Relaxed surfaces of TaAs (P-6m2)

Miller indices refer to the conventional cell with roughly a = 3.4 Å, c = 3.5 Å. A slab's termination, or an adsorbate's site, needn't be the most stable one. Unless it was free, the lattice is the bulk crystal's, which may come from another functional.

A (21-31) slab (15 As and 15 Ta atoms), relaxed in r2SCAN with the first 14 atoms held:
30
Lattice="4.8502 0 0 -1.1345 6.7423 0 0 0 30.6428" pbc="T T F"
Ta 1.259 1.979 11.695
As 3.684 1.548 12.58
Ta 3.716 4.159 12.757
As 1.291 3.729 13.641
Ta 1.322 6.339 13.818
As 3.747 5.909 14.702
Ta 0.062 1.778 14.879
As 2.488 1.347 15.764
Ta 2.519 3.958 15.94
As 0.094 3.527 16.825
Ta 0.125 6.138 17.002
As 2.55 5.708 17.886
Ta 3.716 1.576 18.063
As 1.291 1.146 18.948
As 0.174 5.245 7.34
Ta 2.597 5.341 8.24
As 3.738 1.238 8.471
Ta 1.306 0.617 9.194
Ta 0.152 4.288 9.739
As 2.582 3.773 10.332
Ta 2.532 6.448 10.715
As 0.116 6.1 11.567
Ta 1.306 3.769 19.148
As 3.739 3.332 19.968
Ta 3.79 5.954 20.191
As 1.335 5.495 21.129
Ta 2.535 1.45 21.242
As 0.102 0.88 22.207
Ta 0.21 3.392 22.183
As 2.665 3.561 23.051

A (10-11) slab (7 As and 7 Ta atoms), relaxed in r2SCAN with the first 6 atoms held:
14
Lattice="3.4074 0 0 1.7037 4.5411 0 0 0 28.7315" pbc="T T F"
As 3.407 1.378 11.936
Ta 1.704 3.329 12.31
As 3.407 4.002 14.179
Ta 3.407 1.412 14.553
As 1.704 2.084 16.422
Ta 3.407 4.035 16.796
As 1.704 0.587 7.348
Ta 3.407 2.441 7.966
As 1.704 3.279 9.699
Ta 1.704 0.708 10.027
As 3.407 0.205 18.585
Ta 1.704 2.174 19.174
Ta 3.407 0.465 21.015
As 3.407 3.032 21.214

A (11-20) slab (9 As and 9 Ta atoms), relaxed in r2SCAN:
18
Lattice="3.4516 0 0 0 5.9019 0 0 0 28.5297" pbc="T T F"
As 1.726 3.779 7.12
Ta 0 5.517 7.915
As 1.726 1.092 9.105
Ta 0 3.069 9.131
Ta 0 0.061 10.846
As 1.726 3.988 10.875
As 1.726 1.048 12.555
Ta 0 3.009 12.564
Ta 0 0.069 14.265
As 1.726 4.005 14.265
As 1.726 1.048 15.975
Ta 0 3.009 15.966
Ta 0 0.061 17.683
As 1.726 3.988 17.654
As 1.726 1.092 19.425
Ta 0 3.069 19.399
Ta 0 5.517 20.615
As 1.726 3.779 21.41

A (20-21) slab (12 As and 12 Ta atoms), relaxed in r2SCAN with the first 10 atoms held:
24
Lattice="3.4074 0 0 1.7037 7.5075 0 0 0 30.0499" pbc="T T F"
As 3.407 0.04 11.746
Ta 1.704 5.188 12.877
As 3.407 3.214 13.103
Ta 3.407 0.854 14.234
As 3.407 6.388 14.46
Ta 3.407 4.028 15.59
As 1.704 2.054 15.816
Ta 3.407 7.202 16.947
As 1.704 5.228 17.173
Ta 1.704 2.868 18.304
As 3.407 5.191 7.506
Ta 1.704 7.059 7.946
As 1.704 1.257 8.828
Ta 3.407 3.107 9.037
Ta 3.407 6.293 10.056
As 1.704 4.335 10.461
Ta 1.704 2.002 11.513
As 3.407 0.898 18.547
Ta 1.704 6.087 19.703
As 3.407 4.094 19.79
Ta 3.407 1.776 21
As 3.407 7.293 21.456
Ta 3.407 4.837 22.127
As 1.704 3.015 22.655
